Relaxed point defects in Cd3Zn7Cl16 (Pm)

Each is one defect in a periodic cell, named by the atoms that it adds and removes. Nearby atoms may have rearranged, and its site needn't be the most stable one. Unless it was free, the lattice is the bulk crystal's, which may come from another functional.

One Cd vacancy (Cd8Cl48Zn21), relaxed in r2SCAN+rVV10:
77
Lattice="0 11.0323 0 -0.2827 22.0647 11.0404 15.4765 22.0647 0.0009" pbc="T T T"
Cl 12.605 22.114 0.121
Cl 12.605 25.696 0.121
Cl 12.413 18.389 0.157
Cd 9.838 18.389 0.321
Cl 6.875 12.873 0.773
Cl 0.362 3.672 1.546
Cl 0.309 7.357 1.513
Cl 0.362 11.042 1.546
Cd 6.913 16.215 1.774
Cd 6.913 20.563 1.774
Cl 9.66 20.386 1.969
Cl 9.66 27.424 1.969
Zn 13.638 25.754 2.13
Zn 13.575 29.421 2.073
Zn 13.638 33.089 2.13
Cl 3.775 14.692 2.798
Cl 3.718 18.389 2.756
Cl 3.775 22.086 2.798
Cl 13.067 34.937 3.336
Zn 1.601 11.032 3.442
Zn 1.601 14.713 3.442
Zn 1.544 18.389 3.407
Cl 13.113 27.588 3.354
Cl 13.113 31.255 3.354
Cl 7.1 18.389 3.607
Cl 7.187 22.007 3.894
Cl 7.187 25.803 3.894
Zn 5.078 18.389 4.604
Cl 1.128 12.873 4.695
Cl 1.127 16.554 4.686
Cl 1.127 20.224 4.686
Zn 5.098 22.074 4.669
Zn 5.098 25.736 4.669
Cl 10.502 29.421 5.044
Cl 10.531 25.734 5.087
Cl 10.531 33.108 5.087
Cl 4.637 20.204 5.898
Cl 4.634 23.905 5.938
Cl 4.637 27.606 5.898
Zn 10.13 27.589 6.316
Zn 10.13 31.254 6.316
Cl 14.02 33.097 6.348
Cl 14.02 36.778 6.348
Cl 14.024 40.454 6.345
Zn 10.147 34.937 6.353
Cl 7.995 27.629 7.131
Cl 7.995 31.213 7.131
Cl 7.981 34.937 7.128
Cl 2.061 22.059 7.644
Cl 2.061 25.751 7.644
Zn 13.669 38.619 7.634
Zn 13.669 42.288 7.634
Zn 13.652 45.97 7.621
Cl 2.082 29.421 7.654
Cl 11.432 34.937 8.231
Cl 11.43 38.632 8.204
Cl 11.43 42.275 8.204
Zn 1.602 23.905 8.877
Zn 1.658 27.592 8.931
Zn 1.658 31.251 8.931
Cl 5.37 33.047 9.003
Cl 5.37 36.828 9.003
Cd 7.958 33.121 9.115
Cd 7.958 36.754 9.115
Cl 5.428 29.421 9.203
Cd 8.104 40.454 9.153
Cl 14.91 42.287 9.507
Cl 14.892 45.97 9.501
Cl 14.91 49.653 9.507
Zn 4.968 34.937 10.337
Zn 5.152 31.221 10.828
Cl 2.779 34.937 10.828
Cd 9.892 37.105 10.832
Zn 5.152 38.654 10.828
Cd 9.892 43.802 10.832
Cl 2.816 27.564 10.857
Cl 2.816 31.278 10.857
